Relaxed point defects in Bi4Te3Se3 (R3m)

Each is one defect in a periodic cell, named by the atoms that it adds and removes. Nearby atoms may have rearranged, and its site needn't be the most stable one. Unless it was free, the lattice is the bulk crystal's, which may come from another functional.

Si in place of one Bi atom (Bi27Se21SiTe21, charge -1), loosely relaxed in r2SCAN+rVV10:
70
Lattice="-8.5274 -7.3849 0 2.1319 -11.0774 0 0 -2.4616 20.3108" pbc="T T T"
Bi -6.394 -18.463 0.072
Bi -4.261 -14.768 0.071
Bi -6.393 -11.077 0.071
Bi -2.128 -11.076 0.071
Bi -4.262 -7.384 0.071
Bi 0.004 -7.384 0.074
Bi -2.128 -3.689 0.071
Te -6.405 -13.524 1.85
Te -4.275 -9.834 1.846
Te -6.408 -6.137 1.845
Te -2.145 -6.137 1.847
Te -2.142 -13.522 1.85
Te -0.013 -9.832 1.851
Te -0.008 -2.448 1.851
Se -6.381 -16.017 4.742
Se 0.029 -12.329 4.747
Se -6.376 -8.617 4.744
Se -4.267 -12.336 4.762
Se -2.106 -8.636 4.751
Se -0.001 -4.952 4.751
Se -4.255 -4.92 4.753
Bi -6.37 -18.475 6.249
Bi -4.27 -14.761 6.257
Bi -6.38 -11.135 6.285
Bi -2.086 -11.037 6.292
Bi -4.313 -7.376 6.284
Bi -0.002 -7.402 6.252
Bi -2.131 -3.695 6.251
Se -4.276 -17.239 8.108
Se -6.395 -13.546 8.107
Se -2.14 -13.546 8.111
Se -4.26 -9.855 8.092
Se 0.025 -9.856 8.102
Se -2.123 -6.171 8.107
Se 0.007 -2.46 8.113
Si -6.4 -15.998 10.035
Bi -2.169 -16.003 9.966
Bi -4.315 -12.336 9.957
Bi 0.017 -12.274 9.963
Bi -6.391 -8.554 9.962
Bi -2.069 -8.642 9.962
Bi 0.019 -4.952 9.965
Te -6.405 -18.245 11.635
Te -4.456 -14.858 11.634
Te 0.156 -7.469 11.646
Te -2.158 -11.098 11.743
Te -6.428 -11.039 11.747
Te -4.233 -7.37 11.744
Te -2.153 -3.679 11.747
Te -2.136 -13.563 14.842
Te -2.103 -6.179 14.843
Te 0.012 -2.461 14.84
Te -4.252 -17.251 14.854
Te -6.384 -13.553 14.853
Te -4.249 -9.864 14.855
Te 0.012 -9.863 14.854
Bi -6.398 -16.001 16.642
Bi -2.13 -16.006 16.636
Bi -4.267 -12.311 16.645
Bi -0.009 -12.313 16.634
Bi -6.4 -8.617 16.643
Bi -2.133 -8.616 16.644
Bi -0.002 -4.918 16.636
Se -6.397 -18.464 18.495
Se -4.26 -14.771 18.494
Se 0.002 -14.771 18.495
Se -6.397 -11.076 18.499
Se -2.131 -11.077 18.497
Se -4.263 -7.384 18.499
Se 0.001 -7.381 18.494

Si in place of one Bi atom (Bi27Se21SiTe21, charge +1), relaxed in r2SCAN+rVV10:
70
Lattice="-8.5274 -7.3849 0 2.1319 -11.0774 0 0 -2.4616 20.3108" pbc="T T T"
Bi -4.3 -14.773 0.038
Bi -2.176 -11.087 0.049
Bi 2.084 -11.092 0.044
Bi -4.302 -7.401 0.029
Bi -2.177 -3.703 0.045
Bi -6.455 -11.087 0.056
Bi -0.041 -7.403 0.051
Te -6.444 -13.547 1.831
Te -2.169 -13.522 1.836
Te -0.059 -9.853 1.832
Te -4.33 -9.846 1.83
Te -2.19 -6.159 1.823
Te -6.427 -6.143 1.79
Te -0.071 -2.462 1.832
Se -6.255 -16.161 4.705
Se -6.429 -8.446 4.68
Se -4.203 -12.358 4.785
Se -2.164 -8.586 4.762
Se 0.071 -4.969 4.753
Se -4.179 -4.886 4.751
Se 0.677 -11.932 5.242
Si -5.904 -18.207 5.728
Bi -4.153 -14.771 6.202
Bi -4.275 -7.299 6.2
Bi -6.364 -11.155 6.284
Bi -0.025 -7.415 6.283
Bi -1.913 -3.664 6.322
Bi -2.095 -10.961 6.362
Se -4.816 -17.582 7.704
Se -2.046 -6.087 8.007
Se -6.389 -13.494 8.058
Se -2.086 -13.529 8.1
Se -4.184 -9.879 8.056
Se -0.099 -9.752 8.216
Se 0.065 -2.621 8.205
Bi 0.02 -12.295 9.913
Bi -4.213 -12.3 9.963
Bi -2.07 -8.63 10.043
Bi 0.061 -4.913 9.955
Bi -6.462 -16 10.06
Bi -6.376 -8.633 10.073
Bi -4.262 -4.919 10.077
Te -2.168 -3.684 11.726
Te -6.405 -18.474 11.776
Te -4.283 -14.741 11.772
Te -6.367 -11.072 11.789
Te -2.11 -11.09 11.766
Te -4.302 -7.347 11.846
Te 0.004 -7.432 11.858
Te -4.305 -17.255 14.849
Te -6.425 -13.57 14.842
Te -2.156 -13.56 14.841
Te -4.286 -9.867 14.832
Te -2.168 -6.184 14.839
Te -0.037 -2.498 14.829
Te -0.02 -9.887 14.856
Bi -6.444 -16.016 16.649
Bi -2.184 -16.011 16.63
Bi -4.309 -12.32 16.631
Bi -0.047 -12.325 16.639
Bi -6.439 -8.633 16.618
Bi -2.176 -8.635 16.631
Bi -0.049 -4.942 16.627
Se -6.426 -18.474 18.481
Se -4.312 -14.762 18.47
Se -0.044 -14.787 18.479
Se -6.439 -11.096 18.467
Se -2.161 -11.092 18.46
Se -4.31 -7.403 18.463
Se -0.047 -7.397 18.478

Si in place of one Bi atom (Bi27Se21SiTe21, atomic moments summing to 0.6 μB), loosely relaxed in r2SCAN+rVV10:
70
Lattice="-8.5274 -7.3849 0 2.1319 -11.0774 0 0 -2.4616 20.3108" pbc="T T T"
Bi -2.127 -3.693 0.046
Bi -4.253 -14.769 0.056
Bi -6.396 -11.082 0.057
Bi -2.131 -11.075 0.052
Bi -8.526 -7.389 0.051
Bi -4.263 -7.382 0.051
Bi 0.002 -7.389 0.052
Te -6.405 -13.552 1.847
Te -2.118 -13.51 1.844
Te -4.297 -9.822 1.842
Te -0.013 -9.835 1.826
Te -6.407 -6.136 1.824
Te -2.142 -6.137 1.827
Te -0.01 -2.454 1.825
Se -2.164 -8.626 4.743
Se 0.03 -4.971 4.74
Se -4.23 -4.904 4.742
Se -4.245 -12.317 4.756
Se -6.38 -16.372 4.899
Se 0.304 -12.165 4.893
Se -6.656 -8.471 4.864
Si -6.364 -18.501 5.986
Bi -4.209 -14.8 6.264
Bi -6.437 -11.107 6.256
Bi -2.143 -11.026 6.274
Bi -0.029 -7.494 6.264
Bi -4.322 -7.301 6.269
Bi -2.019 -3.668 6.26
Se -2.128 -6.171 8.045
Se -4.26 -17.233 8.106
Se -2.143 -13.57 8.069
Se -6.401 -13.528 8.061
Se -4.24 -9.857 8.07
Se -0.013 -9.835 8.121
Se 0.005 -2.467 8.093
Bi -2.081 -8.64 9.942
Bi 0.003 -4.871 9.942
Bi -6.422 -15.99 9.973
Bi -4.262 -12.307 9.957
Bi 0.01 -12.32 9.966
Bi -6.383 -8.585 9.98
Bi -4.305 -4.952 9.954
Te -6.417 -18.444 11.742
Te -4.282 -14.754 11.745
Te -6.406 -11.055 11.734
Te -2.141 -11.076 11.736
Te -2.133 -3.666 11.742
Te -4.28 -7.374 11.753
Te -0.018 -7.367 11.751
Te -4.258 -17.246 14.84
Te -6.382 -13.556 14.839
Te -2.119 -13.557 14.84
Te -4.25 -9.865 14.839
Te 0.016 -9.863 14.839
Te -2.121 -6.172 14.834
Te 0.016 -2.475 14.839
Bi -6.398 -16.001 16.636
Bi -2.135 -16.003 16.628
Bi -4.265 -12.312 16.632
Bi -0.002 -12.309 16.629
Bi -6.396 -8.616 16.628
Bi -2.133 -8.618 16.626
Bi -0.002 -4.925 16.623
Se -6.388 -18.459 18.486
Se -4.262 -14.769 18.48
Se -0.006 -14.767 18.482
Se -6.394 -11.089 18.483
Se -2.131 -11.076 18.476
Se -4.262 -7.385 18.478
Se 0.001 -7.384 18.476

Si in place of one Bi atom (Bi27Se21SiTe21, charge +1), relaxed in HSE06:
70
Lattice="-8.5274 -7.3849 0 2.1319 -11.0774 0 0 -2.4616 20.3108" pbc="T T T"
Bi -4.244 -14.763 0.017
Bi -6.38 -11.062 0.032
Bi -2.112 -11.068 0.027
Bi -8.511 -7.373 0.016
Bi -4.25 -7.371 0.023
Bi 0.017 -7.38 0.031
Bi -2.116 -3.684 0.022
Te -6.385 -13.516 1.769
Te -2.129 -13.52 1.763
Te -4.256 -9.819 1.773
Te 0.011 -9.829 1.769
Te -6.395 -6.125 1.763
Te -2.127 -6.136 1.772
Te -0.001 -2.439 1.77
Se -6.433 -8.52 4.732
Se -6.358 -15.991 4.791
Se -4.177 -12.303 4.775
Se 0.014 -12.331 4.813
Se -2.023 -8.7 4.778
Se -0.007 -4.982 4.773
Se -4.256 -4.898 4.753
Bi -6.28 -18.449 6.228
Bi -2.167 -11.128 6.169
Bi 0.034 -7.358 6.234
Bi -4.306 -7.342 6.207
Bi -4.227 -14.803 6.283
Bi -6.444 -11.118 6.291
Bi -2.156 -3.689 6.27
Se -4.155 -17.293 7.99
Se -6.403 -13.388 8.021
Se -2.114 -13.574 8.144
Se -2.172 -6.191 8.133
Se 0.019 -2.526 8.119
Se -4.322 -9.844 8.164
Se 0.656 -9.447 8.626
Bi -4.271 -5.011 9.847
Bi -4.377 -12.29 9.877
Bi -6.391 -8.601 9.94
Bi -0.001 -4.927 9.925
Bi -0.054 -12.337 10.061
Bi -2.154 -8.659 10.058
Si -6.841 -16.235 10.581
Te -4.716 -15.026 11.307
Te -6.446 -11.047 11.703
Te -4.278 -7.397 11.729
Te -2.192 -3.707 11.704
Te -6.47 -18.416 11.827
Te -2.211 -11.141 11.754
Te -0.035 -7.429 11.831
Te -4.229 -17.231 14.892
Te -6.362 -13.54 14.888
Te -2.115 -13.549 14.887
Te -4.235 -9.852 14.881
Te 0.016 -9.854 14.892
Te -2.109 -6.155 14.89
Te 0.026 -2.467 14.877
Bi -6.384 -15.992 16.647
Bi 0.01 -12.304 16.641
Bi -6.386 -8.607 16.639
Bi -2.125 -8.61 16.649
Bi 0.019 -4.922 16.644
Bi -2.124 -15.986 16.657
Bi -4.252 -12.298 16.651
Se -6.381 -18.456 18.467
Se -4.249 -14.757 18.469
Se 0.018 -14.76 18.477
Se -6.376 -11.067 18.474
Se -2.112 -11.063 18.477
Se -4.251 -7.379 18.477
Se 0.016 -7.372 18.475

Si in place of one Bi atom (Bi27Se21SiTe21, atomic moments summing to 0.6 μB), relaxed in HSE06:
70
Lattice="-8.5274 -7.3849 0 2.1319 -11.0774 0 0 -2.4616 20.3108" pbc="T T T"
Bi -4.267 -14.768 0.034
Bi -6.398 -11.07 0.033
Bi -2.136 -11.073 0.032
Bi 2.128 -11.075 0.03
Bi -4.269 -7.38 0.032
Bi -0.006 -7.379 0.035
Bi -2.136 -3.687 0.027
Te -6.409 -13.52 1.78
Te -2.151 -13.524 1.778
Te -4.28 -9.829 1.78
Te -0.02 -9.826 1.781
Te -6.414 -6.142 1.782
Te -2.15 -6.135 1.779
Te -0.016 -2.446 1.778
Se -6.376 -16.019 4.785
Se -4.218 -12.294 4.844
Se 0.006 -12.314 4.815
Se -6.366 -8.684 4.842
Se -2.169 -8.618 4.837
Se -4.245 -4.965 4.822
Se 0.04 -4.933 4.819
Bi -6.4 -18.459 6.291
Bi -4.263 -14.788 6.292
Bi -6.383 -11.09 6.318
Bi -2.119 -11.078 6.316
Bi -4.255 -7.401 6.304
Bi 0.025 -7.392 6.291
Bi -2.117 -3.7 6.279
Se -2.126 -13.544 8.123
Se -4.256 -9.857 8.145
Se -2.119 -6.169 8.123
Se 0.004 -2.47 8.135
Se -4.446 -17.125 8.224
Se -6.396 -13.74 8.198
Se 0.168 -9.773 8.196
Si -6.37 -16.01 9.858
Bi -4.292 -12.33 9.976
Bi 0.016 -12.284 9.972
Bi -6.388 -8.569 9.983
Bi -2.073 -8.64 9.982
Bi 0.026 -4.957 9.978
Bi -4.283 -4.928 9.978
Te -6.4 -18.149 11.517
Te -4.527 -14.913 11.516
Te 0.252 -7.529 11.535
Te -2.151 -11.104 11.729
Te -6.417 -11.047 11.725
Te -4.229 -7.373 11.73
Te -2.142 -3.691 11.722
Te -4.253 -17.243 14.888
Te -2.139 -13.557 14.879
Te -6.386 -13.548 14.887
Te -4.256 -9.858 14.887
Te 0.006 -9.855 14.885
Te -2.116 -6.168 14.876
Te 0.009 -2.459 14.874
Bi -6.403 -16 16.645
Bi -2.137 -16 16.644
Bi -4.273 -12.306 16.649
Bi -0.012 -12.307 16.635
Bi -6.406 -8.611 16.645
Bi -2.137 -8.612 16.646
Bi -0.007 -4.919 16.635
Se -6.407 -18.462 18.474
Se -4.263 -14.775 18.476
Se -0.004 -14.764 18.48
Se -6.403 -11.073 18.482
Se -2.134 -11.073 18.48
Se -4.268 -7.383 18.48
Se -0.003 -7.371 18.473

Si in place of one Bi atom (Bi27Se21SiTe21, charge -1), relaxed in HSE06:
70
Lattice="-8.5274 -7.3849 0 2.1319 -11.0774 0 0 -2.4616 20.3108" pbc="T T T"
Bi -6.393 -18.461 0.043
Bi -4.262 -14.77 0.042
Bi -6.391 -11.076 0.044
Bi -2.128 -11.074 0.043
Bi -4.262 -7.383 0.043
Bi 0.004 -7.385 0.046
Bi -2.129 -3.691 0.045
Te -6.407 -13.525 1.79
Te -2.143 -13.525 1.789
Te -4.272 -9.833 1.795
Te -0.009 -9.835 1.793
Te -6.406 -6.14 1.791
Te -2.142 -6.143 1.792
Te -0.007 -2.449 1.792
Se -6.384 -16.015 4.797
Se -4.271 -12.344 4.811
Se 0.039 -12.333 4.798
Se -6.379 -8.613 4.794
Se -2.095 -8.634 4.801
Se -0.009 -4.962 4.802
Se -4.259 -4.911 4.802
Bi -6.364 -18.476 6.272
Bi -4.273 -14.754 6.28
Bi -6.38 -11.145 6.305
Bi -2.077 -11.031 6.312
Bi -4.324 -7.37 6.306
Bi -0.009 -7.405 6.278
Bi -2.132 -3.695 6.273
Se -4.25 -17.255 8.104
Se -6.393 -13.512 8.104
Se -2.138 -13.541 8.124
Se -4.262 -9.856 8.1
Se -0.007 -9.874 8.097
Se -2.128 -6.168 8.119
Se 0.006 -2.463 8.125
Si -6.403 -15.995 10.032
Bi -2.171 -15.998 9.965
Bi -4.314 -12.343 9.958
Bi 0.019 -12.271 9.964
Bi -6.398 -8.551 9.96
Bi -2.065 -8.636 9.958
Bi 0.019 -4.957 9.967
Te -6.402 -18.217 11.601
Te -4.476 -14.878 11.604
Te 0.174 -7.486 11.621
Te -6.421 -11.05 11.716
Te -2.151 -11.087 11.712
Te -4.239 -7.373 11.712
Te -2.15 -3.683 11.708
Te -4.25 -17.246 14.891
Te -6.381 -13.553 14.891
Te -2.126 -13.554 14.887
Te -4.252 -9.861 14.892
Te 0.011 -9.86 14.89
Te -2.117 -6.168 14.884
Te 0.011 -2.471 14.885
Bi -2.133 -16.004 16.647
Bi -0.006 -12.311 16.646
Bi -0.002 -4.923 16.646
Bi -6.398 -16.003 16.651
Bi -4.266 -12.312 16.655
Bi -6.4 -8.617 16.651
Bi -2.133 -8.615 16.65
Se -6.396 -18.465 18.485
Se -4.26 -14.771 18.485
Se 0.002 -14.771 18.486
Se -6.397 -11.076 18.488
Se -2.132 -11.076 18.487
Se -4.262 -7.384 18.488
Se 0.002 -7.382 18.485

W in place of one Bi atom (Bi27Se21Te21W, charge +3), loosely relaxed in r2SCAN+rVV10:
70
Lattice="-8.5274 -7.3849 0 2.1319 -11.0774 0 0 -2.4616 20.3108" pbc="T T T"
Bi -4.26 -14.772 0.069
Bi -6.392 -11.083 0.065
Bi -2.128 -11.082 0.072
Bi 2.131 -11.083 0.068
Bi -4.263 -7.392 0.054
Bi 0.005 -7.39 0.056
Bi -2.133 -3.692 0.068
Te -6.405 -13.552 1.845
Te -2.143 -6.147 1.826
Te -2.132 -13.517 1.854
Te -4.289 -9.832 1.85
Te 0.002 -9.838 1.865
Te -6.409 -6.157 1.857
Te -0.005 -2.443 1.861
Se -2.211 -8.589 4.731
Se 0.01 -4.992 4.716
Se -4.21 -4.88 4.715
Se -4.267 -12.315 4.758
Se -6.388 -16.407 4.919
Se 0.341 -12.129 4.935
Se -6.733 -8.425 4.943
W -6.389 -18.474 6.207
Bi -0.044 -7.446 6.217
Bi -4.264 -7.289 6.244
Bi -2.063 -3.711 6.227
Bi -4.169 -14.767 6.254
Bi -6.455 -11.187 6.257
Bi -2.2 -11.005 6.265
Se -4.559 -17.389 7.898
Se 0.266 -9.999 7.91
Se 0.001 -2.135 7.896
Se -2.161 -13.589 8.04
Se -6.417 -13.502 8.03
Se -2.125 -6.158 7.979
Se -4.212 -9.865 8.055
Bi -6.392 -16.034 9.995
Bi -2.123 -15.968 10.047
Bi -4.26 -12.311 9.983
Bi 0.011 -12.29 9.968
Bi -6.418 -8.603 9.976
Bi -2.156 -8.638 10.036
Bi 0.049 -4.954 10.033
Te -6.42 -18.456 11.78
Te -4.281 -14.761 11.777
Te -6.401 -11.059 11.767
Te -2.14 -11.069 11.775
Te -4.268 -7.386 11.76
Te -0.007 -7.358 11.775
Te -2.141 -3.68 11.751
Te -4.243 -17.256 14.836
Te -6.38 -13.558 14.839
Te -2.115 -13.559 14.835
Te -4.247 -9.864 14.846
Te 0.021 -9.86 14.844
Te -2.116 -6.177 14.839
Te 0.023 -2.482 14.846
Bi -6.39 -16.005 16.637
Bi -2.127 -16.004 16.632
Bi -4.26 -12.311 16.631
Bi 0.002 -12.318 16.636
Bi -6.393 -8.618 16.645
Bi -2.129 -8.621 16.644
Bi 0.004 -4.933 16.634
Se -6.393 -18.462 18.482
Se -4.253 -14.775 18.501
Se 0.004 -14.77 18.483
Se -6.394 -11.083 18.484
Se -2.134 -11.082 18.479
Se -4.247 -7.383 18.491
Se 0.013 -7.396 18.485

W in place of one Bi atom (Bi27Se21Te21W, charge +1, atomic moments summing to 1.8 μB), loosely relaxed in r2SCAN+rVV10:
70
Lattice="-8.5274 -7.3849 0 2.1319 -11.0774 0 0 -2.4616 20.3108" pbc="T T T"
Bi -4.257 -14.777 0.066
Bi -6.396 -11.085 0.067
Bi -2.129 -11.079 0.065
Bi -8.525 -7.391 0.062
Bi -4.267 -7.388 0.062
Bi 0.003 -7.397 0.055
Bi -2.126 -3.694 0.057
Te -6.409 -13.556 1.846
Te -2.128 -13.518 1.842
Te -0.002 -9.841 1.847
Te -2.144 -6.143 1.826
Te -0.011 -2.448 1.84
Te -4.293 -9.831 1.851
Te -6.414 -6.146 1.851
Se -4.267 -12.331 4.743
Se -2.172 -8.625 4.721
Se 0.009 -4.964 4.732
Se -4.216 -4.878 4.734
Se 0.292 -12.176 4.938
Se -6.686 -8.466 4.928
Se -6.372 -16.348 4.987
Bi -4.204 -14.779 6.249
Bi -6.431 -11.102 6.243
Bi -2.116 -11.062 6.229
Bi -4.305 -7.351 6.222
Bi -0.043 -7.431 6.221
Bi -2.073 -3.67 6.243
W -6.386 -18.462 6.32
Se -4.501 -17.382 7.932
Se 0.219 -9.997 7.948
Se 0.016 -2.175 7.962
Se -2.145 -13.565 8.084
Se -6.414 -13.518 8.071
Se -4.248 -9.847 8.089
Se -2.126 -6.176 8.064
Bi -6.378 -16.014 9.95
Bi -4.271 -12.301 9.96
Bi 0 -12.283 9.965
Bi -6.394 -8.609 9.964
Bi -2.162 -8.622 9.978
Bi -4.235 -4.898 10.011
Bi 0.021 -4.947 9.975
Te -6.421 -11.061 11.75
Te -0.007 -7.349 11.721
Te -2.151 -3.687 11.745
Te -6.417 -18.442 11.76
Te -4.273 -14.762 11.75
Te -2.144 -11.062 11.751
Te -4.248 -7.382 11.751
Te -4.245 -17.257 14.841
Te -6.379 -13.559 14.843
Te -2.122 -13.558 14.844
Te -4.247 -9.871 14.848
Te 0.018 -9.858 14.842
Te -2.113 -6.176 14.843
Te 0.014 -2.48 14.844
Bi -6.392 -16.005 16.638
Bi -2.129 -16.005 16.635
Bi -4.265 -12.314 16.641
Bi -0.002 -12.312 16.632
Bi -6.393 -8.62 16.636
Bi -2.131 -8.621 16.64
Bi 0.003 -4.931 16.633
Se -6.392 -18.466 18.482
Se -4.258 -14.78 18.49
Se 0 -14.769 18.483
Se -6.396 -11.088 18.486
Se -2.137 -11.078 18.482
Se -4.26 -7.391 18.485
Se 0.008 -7.391 18.482

W in place of one Bi atom (Bi27Se21Te21W, charge -1, atomic moments summing to 3.3 μB), loosely relaxed in r2SCAN+rVV10:
70
Lattice="-8.5274 -7.3849 0 2.1319 -11.0774 0 0 -2.4616 20.3108" pbc="T T T"
Bi -6.394 -18.468 0.082
Bi -4.258 -14.779 0.079
Bi -6.401 -11.084 0.083
Bi -2.13 -11.076 0.081
Bi -4.267 -7.386 0.075
Bi 0.002 -7.395 0.075
Bi -2.122 -3.692 0.075
Te -6.407 -13.553 1.869
Te -2.128 -13.518 1.863
Te -4.299 -9.826 1.864
Te -0.009 -9.838 1.867
Te -6.413 -6.147 1.866
Te -2.143 -6.14 1.852
Te -0.013 -2.445 1.872
Se -4.252 -12.311 4.742
Se -2.156 -8.635 4.749
Se -4.242 -4.888 4.76
Se 0.032 -4.945 4.761
Se -6.397 -16.344 4.933
Se 0.279 -12.16 4.945
Se -6.655 -8.455 4.948
Bi -4.274 -14.816 6.215
Bi -2.106 -11.09 6.225
Bi -6.405 -11.047 6.216
Bi -4.291 -7.369 6.219
Bi 0.021 -7.445 6.211
Bi -2.087 -3.645 6.232
W -6.392 -18.474 6.405
Se -4.484 -17.368 7.957
Se 0.194 -9.982 7.971
Se 0.018 -2.212 7.983
Se -2.152 -13.569 8.085
Se -6.41 -13.526 8.084
Se -4.242 -9.837 8.102
Se -2.126 -6.172 8.086
Bi -6.368 -16.004 9.9
Bi -4.262 -12.301 9.922
Bi -0.003 -12.293 9.927
Bi -6.396 -8.623 9.931
Bi -2.147 -8.605 9.943
Bi 0.013 -4.955 9.913
Bi -4.233 -4.902 9.93
Te -6.423 -18.444 11.729
Te -4.268 -14.774 11.709
Te -6.426 -11.076 11.719
Te -2.148 -11.064 11.724
Te -4.242 -7.384 11.706
Te 0.009 -7.337 11.693
Te -2.176 -3.714 11.704
Te -4.247 -17.255 14.847
Te -4.249 -9.867 14.848
Te 0.017 -9.859 14.846
Te -2.113 -6.175 14.85
Te 0.009 -2.483 14.846
Te -6.377 -13.559 14.851
Te -2.123 -13.557 14.85
Bi -6.395 -16.006 16.645
Bi -2.132 -16.004 16.641
Bi -4.267 -12.311 16.648
Bi -0.004 -12.314 16.638
Bi -6.396 -8.62 16.638
Bi -2.133 -8.622 16.642
Bi 0.001 -4.931 16.64
Se -6.39 -18.466 18.496
Se -4.261 -14.775 18.499
Se -0.002 -14.767 18.496
Se -6.396 -11.087 18.5
Se -2.132 -11.077 18.493
Se -4.262 -7.389 18.493
Se 0.002 -7.392 18.492

W in place of one Bi atom (Bi27Se21Te21W, atomic moments summing to 2.6 μB), loosely relaxed in r2SCAN+rVV10:
70
Lattice="-8.5274 -7.3849 0 2.1319 -11.0774 0 0 -2.4616 20.3108" pbc="T T T"
Bi -4.256 -14.78 0.065
Bi -6.4 -11.085 0.07
Bi -2.13 -11.075 0.067
Bi 2.132 -11.083 0.064
Bi -4.269 -7.385 0.063
Bi 0.002 -7.399 0.061
Bi -2.124 -3.693 0.059
Te -6.406 -13.554 1.848
Te -2.127 -13.518 1.845
Te -6.416 -6.145 1.848
Te -2.142 -6.141 1.833
Te -0.013 -2.444 1.847
Te -4.297 -9.826 1.853
Te -0.007 -9.842 1.852
Se -4.252 -12.324 4.728
Se -2.152 -8.636 4.735
Se 0.029 -4.953 4.739
Se -4.249 -4.902 4.733
Se -6.391 -16.335 4.937
Se 0.278 -12.176 4.94
Se -6.655 -8.464 4.94
Bi -4.272 -14.806 6.221
Bi -6.415 -11.054 6.218
Bi -2.106 -11.083 6.224
Bi -4.297 -7.357 6.221
Bi 0.021 -7.436 6.214
Bi -2.094 -3.649 6.238
W -6.389 -18.473 6.409
Se -4.475 -17.358 7.962
Se 0.197 -9.981 7.976
Se 0.015 -2.231 7.965
Se -2.142 -13.565 8.094
Se -6.408 -13.527 8.094
Se -4.246 -9.847 8.107
Se -2.126 -6.162 8.097
Bi -6.375 -16.005 9.945
Bi -4.267 -12.303 9.953
Bi 0 -12.286 9.955
Bi -6.398 -8.616 9.951
Bi -2.154 -8.607 9.957
Bi -4.228 -4.903 9.976
Bi 0.013 -4.947 9.961
Te -4.265 -14.76 11.743
Te -6.419 -11.06 11.745
Te -2.14 -11.058 11.739
Te -4.251 -7.383 11.731
Te -0.007 -7.349 11.722
Te -2.157 -3.694 11.739
Te -6.413 -18.445 11.752
Te -4.246 -17.255 14.842
Te -6.382 -13.559 14.845
Te -2.124 -13.557 14.844
Te -4.249 -9.87 14.846
Te 0.016 -9.86 14.841
Te -2.114 -6.178 14.844
Te 0.009 -2.484 14.843
Bi -6.394 -16.005 16.638
Bi -2.132 -16.004 16.635
Bi -4.267 -12.314 16.642
Bi -0.004 -12.313 16.631
Bi -6.396 -8.621 16.633
Bi -2.132 -8.623 16.637
Bi -0.001 -4.932 16.634
Se -6.392 -18.467 18.483
Se -4.261 -14.777 18.487
Se -0.003 -14.769 18.484
Se -6.398 -11.085 18.487
Se -2.134 -11.08 18.483
Se -4.261 -7.389 18.481
Se 0.004 -7.392 18.482

W in place of one Bi atom (Bi27Se21Te21W, charge +2, atomic moments summing to 0.9 μB), loosely relaxed in r2SCAN+rVV10:
70
Lattice="-8.5274 -7.3849 0 2.1319 -11.0774 0 0 -2.4616 20.3108" pbc="T T T"
Bi -4.262 -7.391 0.049
Bi 0.004 -7.395 0.047
Bi -4.256 -14.775 0.059
Bi -6.394 -11.085 0.057
Bi -2.125 -11.08 0.058
Bi -8.525 -7.391 0.05
Bi -2.127 -3.693 0.054
Te -6.408 -13.554 1.837
Te -2.127 -13.516 1.84
Te -4.288 -9.835 1.841
Te 0.002 -9.842 1.844
Te -6.411 -6.148 1.842
Te -2.142 -6.146 1.818
Te -0.01 -2.442 1.836
Se -2.203 -8.604 4.729
Se 0.008 -4.959 4.731
Se -4.215 -4.877 4.728
Se -4.272 -12.332 4.758
Se -6.725 -8.432 4.894
Se -6.354 -16.377 4.963
Se 0.311 -12.156 5.011
Bi -0.062 -7.433 6.223
Bi -4.299 -7.33 6.236
Bi -2.066 -3.69 6.233
W -6.35 -18.457 6.275
Bi -4.182 -14.769 6.262
Bi -6.443 -11.132 6.26
Bi -2.167 -11.028 6.253
Se -4.53 -17.395 7.931
Se 0.239 -9.978 7.918
Se 0.016 -2.146 7.932
Se -6.418 -13.498 8.031
Se -2.112 -6.209 8.025
Se -2.145 -13.554 8.076
Se -4.24 -9.843 8.075
Bi -6.395 -16.023 9.977
Bi -2.114 -15.966 10.018
Bi -4.261 -12.302 9.969
Bi 0.002 -12.275 9.965
Bi -6.411 -8.608 9.997
Bi -2.166 -8.626 10.01
Bi 0.048 -4.946 9.996
Te -0.009 -7.347 11.744
Te -2.14 -3.677 11.726
Te -6.426 -18.437 11.781
Te -4.271 -14.758 11.755
Te -6.407 -11.07 11.774
Te -2.145 -11.07 11.765
Te -4.257 -7.366 11.762
Te -4.244 -17.256 14.83
Te -6.377 -13.561 14.832
Te -2.116 -13.563 14.83
Te -4.244 -9.864 14.838
Te 0.016 -9.857 14.834
Te -2.109 -6.172 14.834
Te 0.017 -2.478 14.832
Bi -6.39 -16.005 16.63
Bi -2.128 -16.006 16.625
Bi -4.26 -12.313 16.626
Bi 0 -12.315 16.623
Bi -6.392 -8.618 16.629
Bi -2.129 -8.617 16.631
Bi 0.007 -4.93 16.624
Se -6.389 -18.46 18.471
Se -4.256 -14.775 18.482
Se 0.004 -14.772 18.473
Se -6.39 -11.084 18.473
Se -2.134 -11.08 18.47
Se -4.258 -7.389 18.479
Se 0.011 -7.391 18.472
